Relaxed structures from a DFT study of Si on C's site at the coherent twin boundary on (111) in SiC (F-43m)

They can include metastable forms and reference structures, such as a clean host or a free molecule. Learned potentials proposed many of the starting structures, and made any amorphous part.

A guest at one site (C167Si169), relaxed in r2SCAN:
336
Lattice="9.2414 -5.3355 0 0 10.671 0 0 0 35.2273" pbc="T T T"
C 7.664 -2.605 1.879
C 3.153 -0.003 1.879
C 6.16 -0.001 1.876
C 9.24 0.006 1.879
C 7.662 2.603 1.879
C 1.575 2.731 1.879
C 4.613 2.663 1.879
C 3.079 5.334 1.876
C 6.086 5.333 1.879
Si 9.24 5.334 1.874
C 1.577 7.939 1.879
C 4.625 7.999 1.879
Si 4.658 -0.899 2.511
Si 7.688 -0.853 2.511
Si 6.133 1.748 2.511
Si 3.079 1.777 2.513
Si 9.24 1.777 2.513
Si 4.581 4.437 2.511
Si 1.551 4.483 2.511
Si 3.105 7.084 2.511
Si 6.159 7.113 2.514
Si 9.24 -3.316 2.6
Si 7.49 4.324 2.599
Si 1.749 9.66 2.6
C 4.628 -0.897 4.407
C 7.701 -0.879 4.407
C 3.076 1.776 4.403
C 6.149 1.773 4.407
C 9.24 1.781 4.403
C 4.611 4.439 4.407
C 1.537 4.456 4.407
C 3.089 7.109 4.407
C 6.163 7.111 4.403
C 9.24 -3.512 4.469
C 7.66 4.422 4.469
C 1.578 9.758 4.469
Si 6.167 -1.78 5.036
Si 1.543 0.89 5.042
Si 4.615 0.882 5.036
Si 7.696 0.895 5.036
Si 3.071 3.556 5.036
Si 9.24 3.552 5.042
Si 1.542 6.231 5.036
Si 4.623 6.217 5.036
Si 7.696 6.226 5.042
Si 9.24 -1.749 5.072
Si 6.133 3.541 5.072
Si 3.106 8.876 5.072
C 6.164 -1.78 6.924
C 9.24 -1.761 6.947
C 1.54 0.889 6.929
C 4.616 0.886 6.924
C 7.699 0.893 6.924
C 6.144 3.548 6.947
C 3.075 3.555 6.924
C 9.24 3.556 6.929
C 1.54 6.229 6.924
C 4.623 6.221 6.924
C 7.699 6.225 6.929
C 3.094 8.883 6.947
Si 4.629 -2.674 7.567
Si 7.702 -2.666 7.562
Si 3.08 -0.003 7.562
Si 6.16 0 7.556
Si 9.24 0.011 7.567
Si 1.537 2.67 7.562
Si 4.61 2.662 7.567
Si 7.697 2.668 7.562
Si 3.079 5.335 7.556
Si 6.158 5.332 7.562
Si 9.24 5.335 7.558
Si 1.542 8.003 7.562
C 9.24 -5.335 9.449
C 6.16 0 9.448
C 3.079 5.336 9.448
C 4.624 -2.67 9.455
C 7.701 -2.667 9.452
C 3.079 0 9.452
C 9.24 0.006 9.455
C 1.538 2.669 9.452
C 4.615 2.665 9.455
C 7.699 2.668 9.451
C 6.16 5.335 9.452
C 1.54 8.004 9.451
Si 7.7 -4.446 10.075
Si 3.081 -1.779 10.075
Si 6.162 -1.778 10.077
Si 9.24 -1.776 10.075
Si 1.539 0.89 10.075
Si 4.619 0.888 10.077
Si 7.699 0.891 10.077
Si 3.077 3.558 10.077
Si 6.158 3.556 10.075
Si 9.24 3.558 10.075
Si 1.54 6.227 10.077
Si 4.62 6.224 10.077
C 7.7 -4.445 11.959
C 3.08 -1.778 11.96
C 6.161 -1.777 11.961
C 9.24 -1.777 11.96
C 1.539 0.89 11.959
C 4.62 0.889 11.961
C 7.699 0.891 11.961
C 3.079 3.559 11.961
C 6.159 3.558 11.96
C 9.24 3.558 11.959
C 1.54 6.226 11.961
C 4.62 6.225 11.961
Si 6.16 -3.556 12.586
Si 9.24 -3.556 12.585
Si 1.539 -0.888 12.585
Si 4.62 -0.888 12.587
Si 7.7 -0.888 12.587
Si 3.079 1.78 12.586
Si 6.159 1.78 12.587
Si 9.24 1.78 12.586
Si 1.539 4.448 12.587
Si 4.619 4.447 12.587
Si 7.7 4.447 12.585
Si 3.08 7.115 12.587
C 6.16 -3.555 14.471
C 1.54 -0.888 14.47
C 4.62 -0.888 14.471
C 7.701 -0.887 14.471
C -0.001 1.78 14.47
C 3.08 1.78 14.471
C 6.16 1.78 14.471
C 1.54 4.448 14.471
C 4.62 4.448 14.471
C 7.7 4.448 14.47
C -0.001 7.116 14.471
C 3.08 7.116 14.471
Si 4.62 -2.666 15.097
Si 7.701 -2.666 15.097
Si -0.001 0.002 15.096
Si 3.08 0.002 15.097
Si 6.16 0.002 15.097
Si 1.54 2.67 15.097
Si 4.62 2.669 15.097
Si 7.701 2.67 15.097
Si -0.001 5.337 15.097
Si 3.08 5.337 15.097
Si 6.16 5.337 15.097
Si 1.54 8.005 15.097
C 4.621 -2.666 16.982
C 7.701 -2.666 16.982
C 0 0.002 16.981
C 3.081 0.002 16.982
C 6.161 0.002 16.982
C 1.54 2.67 16.982
C 4.621 2.67 16.982
C 7.701 2.67 16.982
C 0 5.338 16.982
C 3.081 5.338 16.982
C 6.161 5.338 16.982
C 1.54 8.006 16.982
Si 7.702 -4.444 17.607
Si 3.081 -1.776 17.607
Si 6.161 -1.776 17.608
Si 1.54 0.892 17.607
Si 4.621 0.892 17.608
Si 7.701 0.892 17.608
Si 0 3.559 17.607
Si 3.081 3.559 17.608
Si 6.161 3.559 17.607
Si 1.541 6.227 17.608
Si 4.621 6.227 17.608
Si 0 8.895 17.607
C 7.702 -4.444 19.492
C 3.082 -1.776 19.492
C 6.162 -1.776 19.492
C 1.541 0.891 19.492
C 4.622 0.891 19.492
C 7.702 0.892 19.492
C 0.001 3.559 19.492
C 3.082 3.559 19.492
C 6.162 3.559 19.492
C 1.541 6.227 19.492
C 4.622 6.227 19.492
C 0.001 8.895 19.492
Si 6.162 -3.555 20.118
Si 1.541 -0.887 20.118
Si 4.622 -0.887 20.118
Si 7.702 -0.887 20.118
Si 0.001 1.781 20.118
Si 3.082 1.781 20.118
Si 6.162 1.781 20.118
Si 1.541 4.448 20.118
Si 4.622 4.448 20.118
Si 7.702 4.448 20.118
Si 0.001 7.116 20.118
Si 3.082 7.116 20.118
C 6.162 -3.555 22.003
C 1.542 -0.887 22.003
C 4.622 -0.887 22.003
C 7.703 -0.887 22.003
C 0.002 1.781 22.003
C 3.082 1.781 22.003
C 6.163 1.781 22.003
C 1.542 4.448 22.003
C 4.622 4.448 22.003
C 7.703 4.448 22.003
C 0.002 7.116 22.003
C 3.082 7.116 22.003
Si 4.622 -2.666 22.629
Si 7.703 -2.666 22.628
Si 0.002 0.002 22.629
Si 3.082 0.002 22.628
Si 6.163 0.002 22.629
Si 1.542 2.67 22.628
Si 4.622 2.67 22.629
Si 7.703 2.67 22.628
Si 0.002 5.338 22.629
Si 3.082 5.338 22.629
Si 6.162 5.338 22.628
Si 1.542 8.005 22.628
C 4.622 -2.666 24.513
C 7.702 -2.666 24.513
C 0.002 0.001 24.513
C 3.082 0.002 24.513
C 6.162 0.001 24.513
C 1.542 2.669 24.513
C 4.622 2.669 24.513
C 7.703 2.669 24.513
C 0.002 5.337 24.513
C 3.082 5.337 24.513
C 6.162 5.337 24.513
C 1.542 8.004 24.513
Si 7.702 -4.445 25.143
Si 3.081 -1.777 25.142
Si 6.162 -1.777 25.144
Si 1.542 0.891 25.143
Si 4.623 0.891 25.144
Si 7.703 0.89 25.144
Si 0.001 3.558 25.142
Si 3.082 3.559 25.144
Si 6.163 3.559 25.142
Si 1.542 6.226 25.144
Si 4.622 6.226 25.144
Si 0.001 8.894 25.143
C 7.702 -4.446 27.033
C 3.08 -1.777 27.031
C 6.161 -1.778 27.034
C 1.542 0.89 27.033
C 4.623 0.89 27.034
C 7.702 0.888 27.034
C 0.001 3.556 27.031
C 3.082 3.558 27.034
C 6.163 3.558 27.031
C 1.541 6.224 27.034
C 4.621 6.226 27.034
C 0.001 8.893 27.033
Si 4.619 -2.666 27.656
Si 7.701 -2.667 27.657
Si 0.001 0 27.657
Si 3.082 0.001 27.657
Si 6.162 0 27.66
Si 1.542 2.668 27.657
Si 4.625 2.67 27.656
Si 7.702 2.667 27.657
Si 0.001 5.332 27.656
Si 3.081 5.336 27.66
Si 6.161 5.336 27.657
Si 1.541 8.003 27.657
C 4.615 -2.665 29.539
C 7.699 -2.668 29.541
C 0 0 29.541
C 3.082 0.001 29.541
C 6.161 0 29.547
C 1.543 2.668 29.541
C 4.627 2.671 29.539
C 7.702 2.665 29.541
C 0 5.328 29.539
C 3.081 5.335 29.547
C 6.16 5.337 29.541
C 1.54 8.001 29.541
Si 6.153 -3.553 30.16
Si 1.542 -0.891 30.165
Si 4.619 -0.888 30.173
Si 7.701 -0.892 30.173
Si 0 1.78 30.165
Si 3.089 1.783 30.16
Si 6.163 1.779 30.173
Si 1.541 4.444 30.173
Si 4.623 4.447 30.173
Si 7.7 4.445 30.165
Si 0 7.104 30.16
Si 3.079 7.114 30.173
C 6.143 -3.548 32.038
C 1.541 -0.891 32.05
C 0 1.779 32.05
C 3.097 1.788 32.038
C 7.699 4.445 32.05
C 0 7.093 32.038
C 4.618 -0.887 32.062
C 7.7 -0.894 32.062
C 6.165 1.778 32.062
C 1.541 4.442 32.062
C 4.623 4.448 32.062
C 3.076 7.114 32.062
Si 7.677 -4.433 32.649
Si 1.564 0.902 32.649
Si 0 8.864 32.649
Si 6.156 -1.778 32.688
Si 4.624 0.892 32.688
Si 7.702 0.884 32.688
Si 0 3.554 32.69
Si 3.085 3.558 32.688
Si 6.162 3.557 32.69
Si 1.539 6.219 32.688
Si 4.617 6.227 32.688
Si 3.078 8.893 32.69
C 1.579 0.911 34.516
C 9.24 3.51 34.516
C 7.66 6.247 34.516
C 6.155 -1.778 34.579
C 9.24 -1.78 34.583
C 4.624 0.891 34.579
C 7.701 0.883 34.579
C 3.084 3.558 34.579
C 6.16 3.556 34.583
C 1.539 6.219 34.579
C 4.616 6.227 34.579
C 3.079 8.892 34.583
Si 9.24 5.334 34.949
Si 7.697 -2.662 35.208
Si 3.087 -0.002 35.208
Si 6.16 -0.001 35.211
Si 9.24 0 35.215
Si 1.542 2.674 35.208
Si 4.619 2.666 35.215
Si 7.695 2.661 35.208
Si 3.079 5.334 35.211
Si 6.152 5.333 35.208
Si 1.544 7.996 35.208
Si 4.62 8.002 35.215

A guest at one site (C167Si169), relaxed in r2SCAN:
336
Lattice="9.2414 -5.3355 0 0 10.671 0 0 0 35.2273" pbc="T T T"
C 4.621 -2.668 1.874
C 7.702 -2.668 1.874
C 0.001 0 1.875
C 3.081 0 1.874
C 6.162 0 1.874
C 1.541 2.668 1.874
C 4.621 2.668 1.874
C 7.702 2.668 1.874
C 0.001 5.335 1.874
C 3.081 5.335 1.874
C 6.162 5.335 1.874
C 1.541 8.003 1.874
Si 6.162 -3.557 2.5
Si 1.541 -0.889 2.5
Si 4.621 -0.889 2.5
Si 7.702 -0.889 2.5
Si 0.001 1.778 2.5
Si 3.081 1.778 2.5
Si 6.161 1.778 2.5
Si 1.541 4.446 2.5
Si 4.621 4.446 2.5
Si 7.702 4.446 2.5
Si 0.001 7.114 2.5
Si 3.081 7.114 2.5
C 6.161 -3.557 4.385
C 1.541 -0.889 4.385
C 4.621 -0.889 4.385
C 7.702 -0.889 4.385
C 0.001 1.779 4.385
C 3.081 1.778 4.385
C 6.161 1.778 4.385
C 1.541 4.446 4.385
C 4.621 4.446 4.385
C 7.702 4.446 4.385
C 0.001 7.114 4.385
C 3.081 7.114 4.385
Si 7.702 -4.446 5.011
Si 3.082 -1.779 5.01
Si 6.162 -1.778 5.01
Si 1.541 0.889 5.011
Si 4.622 0.889 5.01
Si 7.701 0.889 5.01
Si 0.001 3.557 5.011
Si 3.081 3.557 5.01
Si 6.161 3.557 5.011
Si 1.541 6.225 5.01
Si 4.621 6.224 5.01
Si 0.001 8.892 5.011
C 7.702 -4.446 6.895
C 3.082 -1.779 6.895
C 6.162 -1.778 6.894
C 1.541 0.889 6.895
C 4.622 0.888 6.894
C 7.701 0.889 6.894
C 0.001 3.558 6.895
C 3.081 3.558 6.894
C 6.16 3.556 6.895
C 1.542 6.225 6.894
C 4.621 6.224 6.894
C 0.001 8.892 6.895
Si 4.624 -2.669 7.524
Si 7.702 -2.667 7.525
Si 0.001 0 7.525
Si 3.082 0 7.525
Si 6.162 0 7.528
Si 1.541 2.669 7.525
Si 4.619 2.666 7.524
Si 7.701 2.667 7.525
Si 0.001 5.339 7.524
Si 3.081 5.335 7.528
Si 6.161 5.335 7.525
Si 1.542 8.003 7.525
C 4.628 -2.671 9.413
C 7.703 -2.666 9.415
C 0.001 0 9.415
C 3.083 -0.002 9.415
C 6.162 0 9.42
C 1.54 2.67 9.415
C 4.615 2.664 9.413
C 7.7 2.667 9.415
C 0.001 5.343 9.413
C 3.081 5.335 9.42
C 6.16 5.334 9.415
C 1.543 8.003 9.415
Si 7.7 -4.445 10.036
Si 3.09 -1.783 10.032
Si 6.164 -1.779 10.044
Si 1.543 0.89 10.036
Si 4.62 0.888 10.044
Si 7.702 0.891 10.044
Si 0.001 3.567 10.032
Si 3.079 3.556 10.044
Si 6.153 3.552 10.032
Si 1.542 6.227 10.044
Si 4.623 6.223 10.044
Si 0.001 8.891 10.036
C 7.7 -4.445 11.921
C 3.098 -1.788 11.909
C 6.166 -1.779 11.933
C 1.543 0.89 11.921
C 4.619 0.886 11.933
C 7.701 0.893 11.933
C 6.145 3.547 11.909
C 0.001 3.577 11.909
C 3.078 3.556 11.933
C 1.542 6.229 11.933
C 4.624 6.222 11.933
C 0.001 8.891 11.921
Si 1.565 -0.903 12.52
Si 0.001 1.806 12.52
Si 7.678 4.433 12.52
Si 6.164 -3.558 12.561
Si 4.625 -0.892 12.559
Si 7.703 -0.884 12.559
Si 3.08 1.778 12.561
Si 6.157 1.777 12.559
Si 4.618 4.443 12.559
Si 1.54 4.451 12.559
Si 0.001 7.116 12.561
Si 3.086 7.113 12.559
C 1.581 -0.912 14.387
C 0.001 1.825 14.387
C 7.662 4.423 14.387
C 6.162 -3.557 14.454
C 4.625 -0.892 14.45
C 7.703 -0.884 14.45
C 3.081 1.778 14.454
C 6.157 1.777 14.45
C 4.618 4.444 14.45
C 1.541 4.451 14.45
C 0.001 7.115 14.454
C 3.086 7.112 14.45
Si 0.001 0 14.821
Si 4.621 -2.667 15.086
Si 7.697 -2.662 15.079
Si 3.089 0.001 15.079
Si 6.162 0 15.082
Si 1.546 2.674 15.079
Si 4.622 2.668 15.086
Si 7.7 2.661 15.079
Si 0.001 5.335 15.086
Si 3.081 5.336 15.082
Si 6.154 5.337 15.079
Si 1.544 7.996 15.079
C 4.615 -2.664 16.978
C 7.664 -2.605 16.977
Si 0.001 0 16.973
C 3.155 0.002 16.977
C 6.162 0 16.974
C 7.666 2.603 16.977
C 1.579 2.731 16.977
C 4.628 2.671 16.978
C 0.001 5.329 16.978
C 3.081 5.336 16.974
C 6.088 5.337 16.977
C 1.577 7.939 16.977
Si 3.081 -1.778 17.612
Si 6.135 -1.749 17.609
Si 4.66 0.898 17.609
Si 7.69 0.852 17.609
Si 0.001 3.557 17.612
Si 3.108 3.586 17.609
Si 6.162 3.557 17.612
Si 1.553 6.187 17.609
Si 4.583 6.233 17.609
Si 7.492 -4.325 17.698
Si 1.751 1.011 17.698
Si 0.001 8.651 17.698
C 3.078 -1.776 19.501
C 6.151 -1.774 19.505
C 4.63 0.896 19.505
C 7.704 0.879 19.505
C 0.001 3.553 19.501
C 3.091 3.561 19.505
C 6.165 3.559 19.501
C 1.539 6.214 19.505
C 4.613 6.232 19.505
C 7.662 -4.423 19.567
C 1.581 0.912 19.567
C 0.001 8.847 19.567
Si 1.545 -0.891 20.141
Si 4.617 -0.882 20.134
Si 7.698 -0.896 20.134
Si 0.001 1.783 20.141
Si 6.17 1.779 20.134
Si 1.545 4.439 20.134
Si 7.698 4.444 20.141
Si 4.626 4.453 20.134
Si 3.073 7.115 20.134
Si 6.135 -3.541 20.171
Si 3.108 1.794 20.171
Si 0.001 7.083 20.171
C 6.146 -3.548 22.047
C 1.542 -0.89 22.028
C 4.618 -0.886 22.023
C 7.701 -0.894 22.023
C 0.001 1.779 22.028
C 3.096 1.787 22.047
C 6.166 1.78 22.023
C 1.542 4.442 22.023
C 4.625 4.449 22.023
C 7.701 4.446 22.028
C 0.001 7.096 22.047
C 3.077 7.116 22.023
Si 6.162 0 22.649
Si 3.081 5.336 22.649
Si 4.611 -2.662 22.661
Si 7.699 -2.668 22.656
Si 0.001 0 22.652
Si 3.082 0.003 22.656
Si 1.544 2.667 22.656
Si 4.631 2.674 22.661
Si 7.704 2.666 22.656
Si 0.001 5.324 22.661
Si 6.161 5.338 22.656
Si 1.539 8.001 22.656
C 4.616 -2.665 24.543
C 7.701 -2.668 24.54
C 0 0 24.538
C 3.081 0 24.54
C 6.161 0 24.535
C 1.541 2.668 24.54
C 4.626 2.671 24.543
C 7.702 2.667 24.54
C 0 5.329 24.543
C 3.081 5.336 24.535
C 6.161 5.336 24.54
C 1.54 8.003 24.54
Si 7.702 -4.446 25.17
Si 3.079 -1.777 25.174
Si 6.16 -1.778 25.169
Si 1.541 0.889 25.17
Si 4.622 0.89 25.169
Si 7.702 0.888 25.169
Si 0 3.554 25.174
Si 3.082 3.558 25.169
Si 6.164 3.558 25.174
Si 1.54 6.223 25.169
Si 4.62 6.226 25.169
Si 0 8.893 25.17
C 7.702 -4.446 27.06
C 3.08 -1.778 27.063
C 6.161 -1.778 27.06
C 1.541 0.889 27.06
C 4.622 0.889 27.06
C 7.701 0.889 27.06
C 0 3.556 27.063
C 3.081 3.557 27.06
C 6.162 3.558 27.063
C 1.541 6.224 27.06
C 4.621 6.225 27.06
C 0 8.892 27.06
Si 4.621 -2.668 27.684
Si 7.701 -2.668 27.685
Si 0 0 27.684
Si 3.081 0 27.685
Si 6.161 0 27.684
Si 1.541 2.667 27.685
Si 4.622 2.668 27.684
Si 7.702 2.668 27.685
Si 0 5.335 27.684
Si 3.081 5.335 27.684
Si 6.161 5.336 27.685
Si 1.54 8.003 27.685
C 4.621 -2.668 29.569
C 7.701 -2.668 29.569
C 0 0 29.569
C 3.081 0 29.569
C 6.161 0 29.569
C 1.541 2.668 29.569
C 4.621 2.668 29.569
C 7.702 2.667 29.569
C 0 5.335 29.569
C 3.081 5.335 29.569
C 6.161 5.336 29.569
C 1.54 8.003 29.569
Si 6.161 -3.557 30.196
Si 1.541 -0.889 30.195
Si 4.621 -0.889 30.195
Si 7.702 -0.889 30.195
Si 0 1.778 30.195
Si 3.081 1.778 30.196
Si 6.161 1.778 30.195
Si 1.541 4.446 30.195
Si 4.621 4.446 30.195
Si 7.702 4.446 30.195
Si 0 7.114 30.196
Si 3.081 7.114 30.195
C 6.161 -3.557 32.08
C 1.541 -0.889 32.08
C 4.621 -0.889 32.08
C 7.702 -0.889 32.08
C 0 1.778 32.08
C 3.081 1.778 32.08
C 6.161 1.778 32.08
C 1.541 4.446 32.08
C 4.621 4.446 32.08
C 7.702 4.446 32.08
C 0 7.114 32.08
C 3.081 7.114 32.08
Si 7.702 -4.446 32.706
Si 3.081 -1.779 32.706
Si 6.161 -1.779 32.706
Si 1.541 0.889 32.706
Si 4.621 0.889 32.706
Si 7.702 0.889 32.706
Si 0 3.557 32.706
Si 3.081 3.557 32.706
Si 6.161 3.557 32.706
Si 1.541 6.225 32.706
Si 4.621 6.225 32.706
Si 0 8.892 32.706
C 7.702 -4.446 34.591
C 3.081 -1.779 34.591
C 6.161 -1.779 34.591
C 1.541 0.889 34.591
C 4.621 0.889 34.591
C 7.702 0.889 34.591
C 0.001 3.557 34.591
C 3.081 3.557 34.591
C 6.161 3.557 34.591
C 1.541 6.225 34.591
C 4.621 6.225 34.591
C 0.001 8.892 34.591
Si 4.621 -2.668 35.216
Si 7.702 -2.668 35.217
Si 0.001 0 35.217
Si 3.081 0 35.217
Si 6.161 0 35.217
Si 1.541 2.668 35.217
Si 4.621 2.668 35.216
Si 7.702 2.668 35.217
Si 0.001 5.335 35.216
Si 3.081 5.335 35.217
Si 6.161 5.335 35.217
Si 1.541 8.003 35.217
